Relaxed structures: GaAs/In0.3125Al0.125Ga0.5625As0.4375P0.5625 on GaAs(001)

Each layer is strained to the substrate's lattice, and an alloy is one quasirandom cell.

Bulk In0.3125Al0.125Ga0.5625As0.4375P0.5625, strained in its (001) plane (2 Al, 7 As, 9 Ga, 5 In and 9 P atoms), relaxed in r2SCAN+rVV10:
32
Lattice="7.9917 0 0 0 7.9917 0 0 0 11.3741" pbc="T T T"
In 0.025 0.011 0.623
Ga 0.07 3.98 0.582
Ga 3.925 4.021 0.625
Al 3.962 7.953 0.677
As 6.02 4.01 1.909
P 1.97 3.921 1.999
P 5.905 7.966 2.013
P 2.077 0.085 2.109
Ga 1.993 2.036 3.458
In 6.003 1.989 3.516
In 1.95 5.966 3.507
In 6.058 5.994 3.57
As 3.883 2.102 4.981
As 0.115 1.991 5.051
As 3.981 5.901 5.075
P 0.034 6.004 5.15
In 3.941 0.029 6.524
Ga 0.062 4.028 6.464
Ga 3.93 3.98 6.508
Ga 0.073 7.962 6.488
As 5.992 4.002 7.842
P 1.993 4.007 7.869
P 1.895 7.982 7.979
As 6.105 7.987 7.959
Ga 1.947 2.026 9.208
Ga 6.042 2.038 9.282
Ga 1.989 5.966 9.252
Al 5.988 5.957 9.338
As 3.972 1.984 10.623
P 0.023 2.096 10.567
P 0.03 5.89 10.586
P 3.95 5.998 10.648

A superlattice of the two layers (3 Al, 35 As, 36 Ga, 9 In and 13 P atoms), relaxed in r2SCAN:
96
Lattice="7.9917 0 0 0 7.9917 0 0 0 34.0147" pbc="T T T"
Ga 0.018 4.012 0.724
Ga 0.03 7.973 0.733
Ga 3.965 0.02 0.783
Ga 3.976 3.971 0.804
As 6.005 0.018 2.135
As 6.011 3.976 2.147
As 1.977 3.995 2.189
As 1.985 7.989 2.196
Ga 5.997 5.995 3.538
Ga 1.985 1.998 3.587
Ga 6.007 1.994 3.569
Ga 1.993 5.99 3.59
As 4.001 1.997 4.969
As 7.987 1.996 4.991
As 4.007 5.992 4.968
As 7.979 5.993 4.974
Ga 4 3.995 6.379
Ga 7.987 3.998 6.384
Ga 3.999 7.991 6.377
Ga 7.988 7.987 6.382
As 1.997 3.996 7.785
As 5.994 3.995 7.79
As 1.996 7.99 7.781
As 5.995 7.991 7.786
Ga 1.994 1.995 9.192
Ga 5.997 1.996 9.191
Ga 1.995 5.995 9.19
Ga 5.997 5.994 9.189
As 3.999 1.991 10.587
As 7.988 1.997 10.608
As 3.998 6 10.581
As 7.99 5.993 10.604
Ga 3.998 3.999 11.969
Ga 7.989 3.997 12.017
Ga 4.004 7.987 11.998
Ga 7.984 7.989 12.016
As 2.024 3.997 13.385
As 5.966 4.006 13.402
As 2.008 7.989 13.396
As 5.984 7.982 13.433
Ga 2.033 2 14.787
Ga 5.959 2.014 14.809
Ga 2.023 5.989 14.793
Ga 5.963 5.978 14.85
As 0.01 2.065 16.124
As 0.027 5.923 16.171
As 3.986 1.98 16.26
As 3.96 6.013 16.286
Ga 0.067 3.971 17.601
In 0.015 0.021 17.693
Al 3.974 0.014 17.736
Ga 3.934 3.986 17.66
As 6.027 4.002 18.938
P 1.969 3.913 19.019
P 5.903 7.98 19.076
P 2.081 0.101 19.15
Ga 1.989 2.044 20.497
In 1.961 5.966 20.522
In 6.012 2.001 20.566
In 6.054 5.985 20.596
As 3.883 2.111 22.01
As 0.12 1.997 22.087
As 3.98 5.899 22.101
P 0.039 6.006 22.16
In 3.944 0.032 23.539
Ga 0.064 4.039 23.48
Ga 3.929 3.983 23.534
Ga 0.075 7.958 23.504
P 1.99 4.011 24.88
As 5.996 4.008 24.852
P 1.895 7.982 24.988
As 6.108 7.988 24.971
Ga 1.943 2.029 26.209
Ga 6.048 2.044 26.284
Ga 1.987 5.967 26.255
Al 5.993 5.958 26.342
As 3.971 1.986 27.607
P 0.025 2.103 27.572
P 0.033 5.884 27.59
P 3.95 5.997 27.631
In 0.028 0.01 28.98
Ga 0.076 3.98 28.97
Ga 3.922 4.024 28.973
Al 3.959 7.952 29.017
As 5.999 4.009 30.266
P 5.898 7.962 30.337
P 1.995 3.92 30.374
P 2.085 0.078 30.452
Ga 2.019 2.015 31.808
In 5.969 1.971 31.842
In 1.973 5.975 31.87
In 6.024 6.005 31.903
As 0.1 1.992 33.326
As 3.892 2.008 33.375
P 0.013 5.997 33.449
As 3.987 5.982 33.476
